Relaxed structures from a DFT study of Ir on Cu's site at the 1/2⟨110⟩ 60° dislocation in Cu (Fm-3m)

They can include metastable forms and reference structures, such as a clean host or a free molecule. Learned potentials proposed many of the starting structures, and made any amorphous part.

The defect in the dipole's cell (Cu629Ir), relaxed in PBEsol with the first 426 atoms held:
630
Lattice="38.3183 0 -0.6299 1.134 24.7042 0.6525 0 0 7.559" pbc="T T T"
Cu 18.339 0.992 -0.262
Cu 37.302 9.267 -0.253
Cu 22.832 0.849 -0.23
Cu 27.319 0.823 -0.156
Cu 19.851 2.97 -0.183
Cu 34.447 11.239 -0.177
Cu 31.819 0.883 -0.057
Cu 24.316 2.868 -0.147
Cu 28.772 2.868 -0.083
Cu 25.798 4.902 -0.086
Cu 21.376 4.965 -0.121
Cu 16.905 5.121 -0.135
Cu 22.924 6.986 -0.073
Cu 27.272 6.958 -0.053
Cu 31.613 7.018 -0.056
Cu 18.603 7.118 -0.092
Cu 35.933 7.139 -0.117
Cu 33.022 9.123 -0.106
Cu 30.176 11.139 -0.064
Cu 31.607 13.244 -0.091
Cu 33.232 2.956 -0.027
Cu 37.722 3.107 0.033
Cu 30.205 4.933 -0.049
Cu 34.618 5.036 -0.019
Cu 24.434 9.028 -0.037
Cu 28.729 9.04 -0.048
Cu 20.152 9.137 -0.045
Cu 25.911 11.092 -0.016
Cu 21.645 11.161 -0.004
Cu 23.115 13.19 0.03
Cu 27.36 13.18 -0.005
Cu 28.777 15.287 0.007
Cu 30.151 17.4 0.036
Cu 24.568 15.238 0.063
Cu 20.353 15.375 0.083
Cu 25.974 17.339 0.115
Cu 21.868 17.389 0.132
Cu 24.024 19.441 0.17
Cu 28.649 19.459 0.201
Cu 1.882 7.311 0.271
Cu 25.514 21.459 0.269
Cu 22.476 23.546 0.329
Cu 30.078 21.494 0.379
Cu 26.986 23.493 0.387
Cu 31.522 23.528 0.525
Cu 0.779 5.183 0.729
Cu 3.948 3.23 0.837
Cu 20.588 0.906 1.011
Cu 16.083 1.089 0.986
Cu 11.574 1.232 0.953
Cu 8.514 3.272 1.002
Cu 5.376 5.264 1.049
Cu 25.073 0.823 1.06
Cu 22.087 2.905 1.091
Cu 26.544 2.857 1.143
Cu 17.604 3.058 1.067
Cu 13.071 3.241 1.051
Cu 19.151 5.034 1.129
Cu 14.624 5.216 1.125
Cu 9.965 5.306 1.124
Cu 38.073 7.225 1.056
Cu 35.164 9.186 1.094
Cu 33.741 13.292 1.095
Cu 29.57 0.842 1.157
Cu 34.068 0.947 1.237
Cu 31.001 2.902 1.207
Cu 23.59 4.921 1.154
Cu 28.002 4.907 1.194
Cu 32.408 4.977 1.225
Cu 20.756 7.04 1.176
Cu 25.098 6.959 1.198
Cu 29.444 6.98 1.209
Cu 33.777 7.071 1.185
Cu 16.478 7.215 1.163
Cu 8.213 7.37 1.197
Cu 12.332 7.409 1.169
Cu 26.582 9.021 1.222
Cu 22.288 9.067 1.22
Cu 30.876 9.075 1.191
Cu 18.027 9.23 1.212
Cu 13.807 9.441 1.219
Cu 28.043 11.108 1.226
Cu 32.311 11.181 1.15
Cu 29.481 13.21 1.22
Cu 30.89 15.311 1.211
Cu 32.265 17.403 1.168
Cu 35.471 3.026 1.258
Cu 36.843 5.107 1.274
Cu 23.778 11.107 1.253
Cu 19.519 11.247 1.256
Cu 15.279 11.455 1.26
Cu 25.239 13.164 1.277
Cu 20.992 13.262 1.296
Cu 16.753 13.47 1.3
Cu 22.46 15.28 1.336
Cu 26.672 15.254 1.301
Cu 18.243 15.485 1.344
Cu 4.005 7.338 1.35
Cu 23.921 17.324 1.386
Cu 28.05 17.378 1.352
Cu 19.789 17.499 1.393
Cu 15.524 17.684 1.382
Cu 26.353 19.438 1.435
Cu 21.692 19.502 1.432
Cu 17.148 19.687 1.429
Cu 30.935 19.482 1.532
Cu 23.237 21.484 1.509
Cu 18.7 21.659 1.49
Cu 14.21 21.822 1.469
Cu 15.713 23.815 1.548
Cu 27.796 21.473 1.567
Cu 24.729 23.501 1.611
Cu 20.22 23.628 1.573
Cu 32.362 21.517 1.75
Cu 29.252 23.505 1.707
Cu 33.785 23.576 1.852
Cu 1.669 3.186 1.986
Cu 13.827 1.177 2.232
Cu 6.231 3.251 2.2
Cu 3.078 5.236 2.17
Cu 22.832 0.849 2.29
Cu 18.339 0.992 2.257
Cu 19.851 2.97 2.336
Cu 15.343 3.156 2.32
Cu 10.794 3.279 2.294
Cu 37.302 9.267 2.267
Cu 34.447 11.239 2.343
Cu 27.319 0.823 2.363
Cu 24.316 2.868 2.373
Cu 28.772 2.868 2.437
Cu 25.798 4.902 2.434
Cu 21.376 4.965 2.399
Cu 16.905 5.121 2.384
Cu 7.662 5.286 2.365
Cu 12.299 5.29 2.387
Cu 22.924 6.986 2.447
Cu 18.603 7.118 2.427
Cu 35.933 7.139 2.403
Cu 14.389 7.326 2.424
Cu 10.282 7.41 2.438
Cu 33.022 9.123 2.414
Cu 31.607 13.244 2.429
Cu 33.018 15.344 2.383
Cu 31.819 0.883 2.463
Cu 33.232 2.956 2.492
Cu 30.205 4.933 2.47
Cu 34.618 5.036 2.501
Cu 27.272 6.958 2.466
Cu 31.613 7.018 2.463
Cu 6.117 7.343 2.503
Cu 24.434 9.028 2.483
Cu 28.729 9.04 2.472
Cu 20.152 9.137 2.475
Cu 15.915 9.339 2.473
Cu 11.7 9.499 2.49
Cu 25.911 11.092 2.504
Cu 30.176 11.139 2.456
Cu 21.645 11.161 2.515
Cu 17.398 11.351 2.517
Cu 13.156 11.537 2.525
Cu 23.115 13.19 2.549
Cu 27.36 13.18 2.514
Cu 28.777 15.287 2.526
Cu 37.722 3.107 2.552
Cu 18.872 13.364 2.558
Cu 14.627 13.561 2.56
Cu 24.568 15.238 2.583
Cu 20.353 15.375 2.603
Cu 16.121 15.583 2.602
Cu 25.974 17.339 2.635
Cu 30.151 17.4 2.555
Cu 21.868 17.389 2.652
Cu 17.672 17.601 2.65
Cu 24.025 19.441 2.689
Cu 28.649 19.459 2.72
Cu 19.401 19.596 2.692
Cu 14.919 19.76 2.68
Cu 16.449 21.751 2.742
Cu 1.882 7.311 2.79
Cu 25.514 21.459 2.788
Cu 20.964 21.561 2.758
Cu 22.476 23.546 2.849
Cu 17.964 23.725 2.821
Cu 13.468 23.881 2.791
Cu 30.078 21.494 2.898
Cu 26.986 23.493 2.907
Cu 31.522 23.528 3.045
Cu 0.779 5.183 3.249
Cu 3.948 3.23 3.357
Cu 20.588 0.906 3.531
Cu 16.083 1.089 3.505
Cu 11.574 1.232 3.472
Cu 8.514 3.272 3.521
Cu 25.073 0.823 3.579
Cu 22.087 2.905 3.61
Cu 17.604 3.058 3.587
Cu 13.071 3.241 3.571
Cu 19.151 5.034 3.649
Cu 14.624 5.216 3.644
Cu 5.376 5.264 3.569
Cu 9.965 5.306 3.644
Cu 38.073 7.225 3.576
Cu 35.164 9.186 3.614
Cu 33.741 13.292 3.615
Cu 29.57 0.842 3.676
Cu 26.544 2.857 3.662
Cu 31.001 2.902 3.727
Cu 23.59 4.921 3.674
Cu 28.002 4.907 3.713
Cu 32.408 4.977 3.744
Cu 20.756 7.04 3.696
Cu 25.098 6.959 3.718
Cu 29.444 6.98 3.729
Cu 33.777 7.071 3.705
Cu 16.478 7.215 3.683
Cu 8.213 7.37 3.717
Cu 12.332 7.409 3.689
Cu 26.582 9.021 3.741
Cu 22.288 9.067 3.739
Cu 30.876 9.075 3.711
Cu 18.027 9.23 3.732
Cu 13.807 9.441 3.739
Cu 28.043 11.108 3.746
Cu 32.311 11.181 3.669
Cu 29.481 13.21 3.74
Cu 30.89 15.311 3.731
Cu 32.265 17.403 3.688
Cu 34.068 0.947 3.757
Cu 35.471 3.026 3.777
Cu 36.843 5.107 3.793
Cu 23.778 11.107 3.772
Cu 19.519 11.247 3.776
Cu 15.279 11.455 3.779
Cu 25.239 13.164 3.796
Cu 20.992 13.262 3.816
Cu 16.753 13.47 3.819
Cu 26.672 15.254 3.821
Cu 4.005 7.338 3.87
Cu 22.46 15.28 3.855
Cu 18.243 15.485 3.864
Cu 23.921 17.324 3.905
Cu 28.05 17.378 3.872
Cu 19.789 17.499 3.913
Cu 15.524 17.684 3.902
Cu 17.148 19.687 3.948
Cu 26.353 19.438 3.955
Cu 21.692 19.502 3.951
Cu 23.237 21.484 4.028
Cu 18.7 21.659 4.01
Cu 14.21 21.822 3.989
Cu 30.935 19.482 4.052
Cu 27.796 21.473 4.087
Cu 24.729 23.501 4.13
Cu 20.22 23.628 4.093
Cu 15.713 23.815 4.068
Cu 29.252 23.505 4.226
Cu 32.362 21.517 4.27
Cu 33.785 23.576 4.372
Cu 1.669 3.186 4.505
Cu 6.231 3.251 4.719
Cu 3.078 5.236 4.69
Cu 22.832 0.849 4.81
Cu 18.339 0.992 4.777
Cu 13.827 1.177 4.751
Cu 15.343 3.156 4.84
Cu 10.794 3.279 4.814
Cu 37.302 9.267 4.786
Cu 27.319 0.823 4.883
Cu 24.316 2.868 4.892
Cu 19.851 2.97 4.856
Cu 21.376 4.965 4.919
Cu 16.905 5.121 4.904
Cu 7.662 5.286 4.885
Cu 12.299 5.29 4.907
Cu 18.603 7.118 4.947
Cu 35.933 7.139 4.922
Cu 14.389 7.326 4.943
Cu 33.022 9.123 4.934
Cu 34.447 11.239 4.862
Cu 31.607 13.244 4.948
Cu 33.018 15.344 4.902
Cu 31.819 0.883 4.982
Cu 28.772 2.868 4.956
Cu 33.232 2.956 5.012
Cu 25.798 4.902 4.953
Cu 30.205 4.933 4.99
Cu 34.618 5.036 5.02
Cu 22.924 6.986 4.966
Cu 27.272 6.958 4.986
Cu 31.613 7.018 4.983
Cu 6.117 7.343 5.022
Cu 10.282 7.41 4.958
Cu 24.434 9.028 5.003
Cu 28.729 9.04 4.992
Cu 20.152 9.137 4.994
Cu 15.915 9.339 4.992
Cu 11.7 9.499 5.01
Cu 25.911 11.092 5.023
Cu 30.176 11.139 4.975
Cu 21.645 11.161 5.035
Cu 17.398 11.351 5.037
Cu 13.156 11.537 5.045
Cu 27.36 13.18 5.034
Cu 28.777 15.287 5.046
Cu 37.722 3.107 5.072
Cu 23.115 13.19 5.069
Cu 18.872 13.364 5.078
Cu 14.627 13.561 5.08
Cu 24.568 15.238 5.102
Cu 20.353 15.375 5.122
Cu 16.121 15.583 5.122
Cu 30.151 17.4 5.075
Cu 25.974 17.339 5.155
Cu 21.868 17.389 5.172
Cu 17.672 17.601 5.17
Cu 24.024 19.441 5.209
Cu 28.649 19.459 5.24
Cu 19.401 19.596 5.211
Cu 14.919 19.76 5.199
Cu 1.882 7.311 5.31
Cu 25.514 21.459 5.308
Cu 20.964 21.561 5.278
Cu 16.449 21.751 5.262
Cu 17.964 23.725 5.341
Cu 13.468 23.881 5.311
Cu 30.078 21.494 5.418
Cu 22.476 23.546 5.368
Cu 26.986 23.493 5.427
Cu 31.522 23.528 5.564
Cu 0.779 5.183 5.768
Cu 3.948 3.23 5.877
Cu 16.083 1.089 6.025
Cu 11.574 1.232 5.992
Cu 8.514 3.272 6.041
Cu 25.073 0.823 6.099
Cu 20.588 0.906 6.05
Cu 22.087 2.905 6.13
Cu 17.604 3.058 6.107
Cu 13.071 3.241 6.09
Cu 5.376 5.264 6.088
Cu 38.073 7.225 6.096
Cu 35.164 9.186 6.133
Cu 33.741 13.292 6.134
Cu 29.57 0.842 6.196
Cu 26.544 2.857 6.182
Cu 31.001 2.902 6.247
Cu 23.59 4.921 6.194
Cu 28.002 4.907 6.233
Cu 19.151 5.034 6.168
Cu 14.624 5.216 6.164
Cu 9.965 5.306 6.164
Cu 20.756 7.04 6.215
Cu 25.098 6.959 6.237
Cu 29.444 6.98 6.249
Cu 33.777 7.071 6.224
Cu 16.478 7.215 6.202
Cu 8.213 7.37 6.236
Cu 12.332 7.409 6.209
Cu 30.876 9.075 6.231
Cu 32.311 11.181 6.189
Cu 32.265 17.403 6.207
Cu 34.068 0.947 6.277
Cu 35.471 3.026 6.297
Cu 32.408 4.977 6.264
Cu 36.843 5.107 6.313
Cu 26.582 9.021 6.261
Cu 22.288 9.067 6.259
Cu 18.027 9.23 6.251
Cu 13.807 9.441 6.258
Cu 23.778 11.107 6.292
Cu 28.043 11.108 6.265
Cu 19.519 11.247 6.296
Cu 15.279 11.455 6.299
Cu 25.239 13.164 6.316
Cu 29.481 13.21 6.259
Cu 20.992 13.262 6.335
Cu 16.753 13.47 6.339
Cu 26.672 15.254 6.34
Cu 30.89 15.311 6.251
Cu 4.005 7.338 6.389
Cu 22.46 15.28 6.375
Cu 18.243 15.485 6.384
Cu 23.921 17.324 6.425
Cu 28.05 17.378 6.392
Cu 19.789 17.499 6.433
Cu 15.524 17.684 6.422
Cu 26.353 19.438 6.475
Cu 21.692 19.502 6.471
Cu 17.148 19.687 6.468
Cu 23.237 21.484 6.548
Cu 18.7 21.659 6.53
Cu 14.21 21.822 6.509
Cu 30.935 19.482 6.572
Cu 27.796 21.473 6.606
Cu 24.729 23.501 6.65
Cu 20.22 23.628 6.614
Cu 15.713 23.815 6.588
Cu 29.252 23.505 6.746
Cu 32.362 21.517 6.789
Cu 33.785 23.576 6.892
Cu 1.669 3.186 7.025
Cu 6.231 3.251 7.239
Cu 3.078 5.236 7.209
Cu 13.827 1.177 7.271
Cu 10.794 3.279 7.334
Cu 15.343 3.156 7.359
Cu 7.662 5.286 7.405
Cu 12.299 5.29 7.426
Cu 33.018 15.344 7.422
Cu 6.117 7.343 7.542
Cu 14.389 7.326 7.463
Cu 10.282 7.41 7.478
Cu 15.915 9.339 7.512
Cu 11.7 9.499 7.53
Cu 17.398 11.351 7.556
Cu 13.156 11.537 7.565
Cu 18.872 13.364 7.599
Cu 14.627 13.561 7.599
Cu 16.121 15.583 7.641
Cu 17.672 17.601 7.689
Cu 19.401 19.596 7.732
Cu 14.919 19.76 7.72
Cu 20.964 21.561 7.798
Cu 16.449 21.751 7.781
Cu 13.468 23.881 7.83
Cu 17.964 23.725 7.86
Cu 36.32 1.028 0.006
Cu 33.237 19.515 0.436
Cu 34.636 21.572 0.59
Cu 36.042 23.651 0.635
Cu 2.518 1.181 0.717
Cu 37.768 19.652 0.663
Cu 39.144 21.736 0.674
Cu 36.513 17.537 0.843
Cu 7.055 1.24 0.868
Cu 38.008 13.444 0.907
Cu 36.581 11.313 0.997
Cu 35.153 15.407 1.003
Cu 9.596 9.492 1.25
Cu 5.38 9.432 1.328
Cu 6.792 11.531 1.327
Cu 11.032 11.574 1.277
Cu 8.232 13.636 1.326
Cu 12.497 13.624 1.303
Cu 5.412 15.644 1.344
Cu 9.699 15.72 1.335
Cu 13.989 15.658 1.338
Cu 2.469 17.685 1.348
Cu 6.871 17.766 1.333
Cu 3.87 19.799 1.322
Cu 2.231 23.815 1.325
Cu 2.533 11.458 1.441
Cu 3.964 13.559 1.391
Cu 1.102 15.568 1.443
Cu 11.192 17.779 1.361
Cu 8.299 19.841 1.367
Cu 12.705 19.812 1.406
Cu 5.296 21.857 1.354
Cu 9.756 21.884 1.423
Cu 6.733 23.908 1.414
Cu 1.119 9.35 1.523
Cu 11.228 23.914 1.506
Cu 0.259 1.111 1.929
Cu 35.524 19.576 1.855
Cu 36.896 21.655 1.903
Cu 38.297 23.736 1.926
Cu 38.652 17.619 2.028
Cu 4.785 1.22 2.053
Cu 9.319 1.25 2.181
Cu 38.715 11.395 2.161
Cu 37.285 15.492 2.155
Cu 34.388 17.447 2.241
Cu 35.875 13.361 2.262
Cu 36.32 1.028 2.526
Cu 7.491 9.457 2.54
Cu 4.666 11.498 2.633
Cu 8.912 11.564 2.556
Cu 6.101 13.596 2.611
Cu 10.364 13.648 2.57
Cu 7.555 15.702 2.601
Cu 11.847 15.705 2.594
Ir 4.67 17.732 2.608
Cu 13.362 17.744 2.632
Cu 9.025 17.786 2.612
Cu 1.663 19.727 2.578
Cu 6.107 19.842 2.611
Cu 10.501 19.839 2.648
Cu 3.06 21.81 2.588
Cu 7.53 21.884 2.65
Cu 4.482 23.876 2.623
Cu 3.255 9.404 2.668
Cu 1.826 13.513 2.715
Cu 3.239 15.606 2.651
Cu 11.982 21.867 2.711
Cu 8.985 23.922 2.726
Cu 33.236 19.514 2.956
Cu 34.636 21.572 3.109
Cu 2.518 1.18 3.239
Cu 37.768 19.653 3.182
Cu 39.144 21.736 3.193
Cu 36.042 23.651 3.155
Cu 7.055 1.24 3.388
Cu 38.009 13.445 3.427
Cu 36.514 17.537 3.362
Cu 36.582 11.313 3.517
Cu 35.153 15.407 3.524
Cu 5.38 9.432 3.85
Cu 9.596 9.492 3.769
Cu 6.792 11.531 3.846
Cu 11.032 11.574 3.796
Cu 8.232 13.636 3.844
Cu 12.497 13.624 3.822
Cu 2.231 23.816 3.845
Cu 3.963 13.559 3.915
Cu 5.409 15.646 3.889
Cu 9.699 15.72 3.853
Cu 13.989 15.658 3.858
Cu 2.474 17.685 3.897
Cu 6.872 17.767 3.881
Cu 11.193 17.778 3.881
Cu 3.87 19.802 3.867
Cu 8.299 19.842 3.891
Cu 12.705 19.812 3.927
Cu 5.297 21.858 3.878
Cu 9.756 21.886 3.943
Cu 6.734 23.908 3.934
Cu 1.119 9.35 4.043
Cu 2.533 11.457 3.962
Cu 1.103 15.568 3.966
Cu 11.228 23.915 4.026
Cu 0.258 1.112 4.448
Cu 35.525 19.576 4.374
Cu 36.896 21.655 4.422
Cu 38.298 23.735 4.445
Cu 4.785 1.219 4.572
Cu 38.653 17.621 4.55
Cu 9.317 1.247 4.701
Cu 38.717 11.398 4.681
Cu 37.287 15.493 4.677
Cu 35.876 13.362 4.781
Cu 34.386 17.446 4.759
Cu 36.321 1.027 5.046
Cu 7.492 9.458 5.059
Cu 8.912 11.565 5.075
Cu 6.102 13.598 5.132
Cu 10.365 13.647 5.089
Cu 7.557 15.7 5.123
Cu 11.845 15.705 5.113
Cu 9.024 17.784 5.134
Cu 1.662 19.728 5.101
Cu 6.087 19.817 5.133
Cu 3.06 21.808 5.11
Cu 4.482 23.872 5.144
Cu 3.255 9.404 5.189
Cu 4.666 11.5 5.154
Cu 1.828 13.518 5.234
Cu 3.252 15.628 5.174
Cu 4.669 17.731 5.154
Cu 13.363 17.744 5.151
Cu 10.498 19.837 5.17
Cu 7.524 21.876 5.169
Cu 11.981 21.867 5.23
Cu 8.981 23.918 5.246
Cu 33.24 19.514 5.476
Cu 34.637 21.572 5.629
Cu 37.763 19.655 5.701
Cu 39.14 21.738 5.714
Cu 36.043 23.651 5.675
Cu 2.518 1.18 5.757
Cu 7.054 1.239 5.908
Cu 38.01 13.446 5.947
Cu 36.51 17.538 5.881
Cu 36.582 11.313 6.036
Cu 35.152 15.407 6.043
Cu 9.595 9.494 6.289
Cu 11.033 11.573 6.316
Cu 12.497 13.624 6.342
Cu 5.38 9.431 6.369
Cu 6.793 11.53 6.366
Cu 3.966 13.57 6.432
Cu 8.235 13.633 6.364
Cu 5.407 15.665 6.397
Cu 9.702 15.717 6.373
Cu 13.987 15.659 6.378
Cu 2.493 17.686 6.402
Cu 6.849 17.764 6.387
Cu 11.195 17.778 6.401
Cu 3.875 19.782 6.373
Cu 8.289 19.835 6.408
Cu 12.706 19.812 6.446
Cu 5.293 21.848 6.396
Cu 2.23 23.817 6.365
Cu 2.533 11.462 6.481
Cu 1.109 15.573 6.484
Cu 9.752 21.882 6.462
Cu 6.732 23.905 6.453
Cu 11.226 23.914 6.546
Cu 1.119 9.351 6.563
Cu 35.525 19.576 6.896
Cu 36.896 21.655 6.943
Cu 0.258 1.112 6.969
Cu 38.298 23.736 6.966
Cu 4.784 1.219 7.092
Cu 38.649 17.62 7.065
Cu 9.318 1.247 7.22
Cu 38.717 11.397 7.2
Cu 37.287 15.493 7.194
Cu 35.876 13.362 7.3
Cu 34.387 17.447 7.281
Cu 7.492 9.457 7.58
Cu 8.911 11.565 7.596
Cu 6.103 13.598 7.649
Cu 10.365 13.647 7.61
Cu 7.558 15.698 7.637
Cu 11.845 15.705 7.634
Cu 4.669 17.73 7.623
Cu 9.023 17.783 7.649
Cu 1.662 19.726 7.615
Cu 6.086 19.817 7.646
Cu 3.06 21.807 7.626
Cu 3.255 9.405 7.707
Cu 4.666 11.501 7.671
Cu 3.253 15.628 7.686
Cu 13.362 17.744 7.672
Cu 10.498 19.837 7.686
Cu 7.523 21.875 7.689
Cu 11.981 21.866 7.75
Cu 4.481 23.873 7.661
Cu 1.828 13.518 7.755
Cu 8.981 23.918 7.765

The defect in the perfect supercell (Cu242Ir), relaxed in PBEsol with the first 39 atoms held:
243
Lattice="19.6389 0 1.2598 10.9105 18.5157 1.2598 0 0 7.559" pbc="T T T"
Cu 6.546 6.172 1.26
Cu 8.001 8.229 1.26
Cu 7.274 4.115 2.52
Cu 8.728 6.172 2.52
Cu 5.819 8.229 2.52
Cu 10.183 8.229 2.52
Cu 16.002 10.287 2.52
Cu 20.366 10.287 2.52
Cu 17.457 12.344 2.52
Cu 18.912 14.401 2.52
Cu 6.546 6.172 3.78
Cu 8.001 8.229 3.78
Cu 18.184 10.287 3.78
Cu 22.548 10.287 3.78
Cu 19.639 12.344 3.78
Cu 7.274 4.115 5.039
Cu 8.728 6.172 5.039
Cu 5.819 8.229 5.039
Cu 10.183 8.229 5.039
Cu 16.002 10.287 5.039
Cu 20.366 10.287 5.039
Cu 17.457 12.344 5.039
Cu 18.912 14.401 5.039
Cu 6.546 6.172 6.299
Cu 8.001 8.229 6.299
Cu 18.184 10.287 6.299
Cu 22.548 10.287 6.299
Cu 19.639 12.344 6.299
Cu 7.274 4.115 7.559
Cu 8.728 6.172 7.559
Cu 5.819 8.229 7.559
Cu 10.183 8.229 7.559
Cu 16.002 10.287 7.559
Cu 20.366 10.287 7.559
Cu 17.457 12.344 7.559
Cu 18.912 14.401 7.559
Cu 18.184 10.287 8.819
Cu 22.548 10.287 8.819
Cu 19.639 12.344 8.819
Cu 0.029 -0.001 0.012
Cu 2.192 0 1.26
Cu 6.549 0 1.259
Cu 10.906 0 1.259
Cu 15.244 0.001 1.272
Cu 3.642 2.058 1.26
Cu 8.002 2.058 1.26
Cu 12.363 2.057 1.258
Cu 16.719 2.085 1.273
Cu 5.093 4.115 1.26
Cu 9.455 4.115 1.26
Cu 13.818 4.117 1.258
Cu 10.91 6.173 1.259
Cu 15.272 6.178 1.259
Cu 12.365 8.229 1.26
Cu 9.456 10.284 1.26
Cu 13.82 10.287 1.26
Cu 10.912 12.338 1.26
Cu 12.367 14.399 1.259
Cu 4.372 0 2.519
Cu 8.727 0 2.519
Cu 13.082 0.001 2.521
Cu 17.457 0 2.544
Cu 1.458 2.056 2.519
Cu 5.822 2.058 2.52
Cu 10.184 2.058 2.518
Cu 14.537 2.064 2.522
Cu 18.915 2.06 2.523
Cu 2.91 4.114 2.519
Cu 11.636 4.116 2.518
Cu 15.998 4.122 2.521
Cu 20.366 4.115 2.519
Cu 4.364 6.172 2.52
Cu 13.091 6.172 2.519
Cu 17.455 6.176 2.521
Cu 21.82 6.172 2.519
Cu 14.546 8.232 2.52
Cu 18.911 8.23 2.52
Cu 23.275 8.228 2.52
Cu 7.274 10.285 2.52
Cu 11.639 10.283 2.52
Cu 24.729 10.284 2.52
Cu 8.73 12.34 2.521
Cu 13.094 12.343 2.519
Cu 21.82 12.344 2.52
Cu 26.184 12.339 2.52
Cu 10.188 14.394 2.521
Cu 14.55 14.4 2.519
Cu 23.272 14.399 2.52
Cu 27.638 14.391 2.522
Cu 29.104 16.43 2.532
Cu 11.647 16.453 2.522
Cu 16.004 16.459 2.519
Cu 20.363 16.459 2.521
Cu 24.721 16.454 2.521
Cu 2.193 -0.001 3.776
Cu 6.548 0 3.78
Cu 10.904 0 3.779
Cu 15.266 0.002 3.778
Cu 3.641 2.058 3.778
Cu 8.004 2.058 3.778
Cu 12.36 2.059 3.78
Cu 16.725 2.064 3.778
Cu 5.093 4.115 3.779
Cu 9.455 4.115 3.779
Cu 13.815 4.119 3.779
Cu 18.182 4.116 3.779
Cu 10.909 6.172 3.78
Cu 15.272 6.178 3.779
Cu 19.639 6.173 3.78
Cu 12.366 8.226 3.779
Cu 16.729 8.232 3.779
Cu 21.094 8.23 3.78
Cu 9.456 10.284 3.779
Cu 13.819 10.289 3.779
Cu 10.913 12.338 3.779
Cu 15.276 12.344 3.779
Cu 24.004 12.345 3.779
Cu 12.37 14.396 3.779
Cu 16.731 14.4 3.78
Cu 21.092 14.401 3.78
Cu 25.457 14.402 3.779
Cu 13.826 16.457 3.778
Cu 18.181 16.458 3.78
Cu 22.545 16.458 3.78
Cu 26.911 16.456 3.783
Cu 10.92 18.514 3.778
Cu 0.032 -0.001 5.025
Cu 4.37 0 5.039
Cu 8.726 0 5.039
Cu 13.083 0 5.037
Cu 17.457 0 5.012
Cu 1.464 2.061 5.037
Cu 5.823 2.057 5.037
Cu 10.182 2.057 5.039
Cu 14.539 2.063 5.035
Cu 18.914 2.059 5.034
Cu 2.914 4.117 5.039
Cu 11.636 4.116 5.039
Cu 15.997 4.122 5.036
Cu 20.367 4.114 5.039
Cu 4.365 6.173 5.039
Cu 13.092 6.173 5.04
Cu 17.456 6.176 5.038
Cu 21.82 6.171 5.039
Cu 14.546 8.233 5.038
Cu 18.911 8.231 5.039
Cu 23.275 8.228 5.039
Cu 7.274 10.286 5.039
Cu 11.639 10.284 5.038
Cu 24.729 10.285 5.039
Cu 8.73 12.34 5.038
Cu 13.094 12.344 5.04
Cu 21.821 12.344 5.039
Cu 26.185 12.342 5.039
Cu 10.188 14.393 5.036
Cu 14.55 14.4 5.04
Cu 23.275 14.402 5.04
Cu 27.643 14.399 5.038
Cu 11.648 16.452 5.035
Cu 16.002 16.458 5.04
Cu 20.363 16.459 5.039
Cu 24.728 16.46 5.039
Cu 29.1 16.452 5.038
Cu 2.193 0.001 6.299
Cu 6.548 0 6.299
Cu 10.905 0 6.299
Cu 15.246 0.001 6.285
Cu 3.645 2.059 6.298
Cu 8.001 2.058 6.299
Cu 12.363 2.057 6.298
Cu 16.721 2.086 6.285
Cu 5.094 4.115 6.3
Cu 9.456 4.115 6.298
Cu 13.818 4.117 6.298
Cu 18.186 4.125 6.296
Cu 10.91 6.173 6.299
Cu 15.273 6.178 6.298
Cu 19.64 6.177 6.298
Cu 12.365 8.229 6.299
Cu 16.729 8.232 6.299
Cu 21.094 8.231 6.298
Cu 9.456 10.284 6.298
Cu 13.82 10.287 6.299
Cu 10.913 12.338 6.299
Cu 15.275 12.344 6.299
Cu 24.004 12.344 6.299
Cu 12.367 14.399 6.299
Cu 16.73 14.401 6.299
Cu 21.092 14.401 6.299
Cu 25.459 14.401 6.299
Cu 13.823 16.459 6.3
Cu 18.183 16.458 6.299
Cu 22.544 16.458 6.298
Cu 26.91 16.456 6.294
Cu 29.106 16.431 7.543
Cu 4.37 0 7.559
Cu 8.727 0 7.558
Cu 13.082 -0.001 7.558
Ir 17.457 0 7.557
Cu 1.465 2.062 7.559
Cu 5.822 2.057 7.559
Cu 10.181 2.058 7.558
Cu 14.54 2.063 7.558
Cu 18.931 2.084 7.559
Cu 2.912 4.117 7.559
Cu 11.637 4.115 7.558
Cu 15.998 4.126 7.558
Cu 20.371 4.121 7.558
Cu 4.365 6.173 7.559
Cu 13.091 6.174 7.558
Cu 17.456 6.179 7.559
Cu 21.823 6.176 7.559
Cu 14.547 8.232 7.559
Cu 18.912 8.232 7.559
Cu 23.276 8.231 7.559
Cu 7.273 10.284 7.559
Cu 11.638 10.284 7.559
Cu 24.731 10.286 7.559
Cu 8.729 12.337 7.559
Cu 13.094 12.342 7.559
Cu 21.82 12.343 7.559
Cu 26.185 12.34 7.559
Cu 10.187 14.389 7.559
Cu 14.549 14.401 7.559
Cu 23.273 14.399 7.558
Cu 27.64 14.391 7.556
Cu 11.646 16.453 7.558
Cu 16.004 16.457 7.559
Cu 20.363 16.459 7.558
Cu 24.721 16.454 7.557
Cu 18.185 4.125 8.821
Cu 19.639 6.176 8.819
Cu 16.729 8.232 8.82
Cu 21.093 8.231 8.819
Cu 15.276 12.344 8.818
Cu 24.001 12.341 8.819
Cu 16.73 14.401 8.819
Cu 21.092 14.401 8.818
Cu 25.453 14.395 8.819
Cu 26.894 16.432 8.817
Cu 13.823 16.459 8.818
Cu 18.185 16.458 8.819
Cu 22.541 16.457 8.819
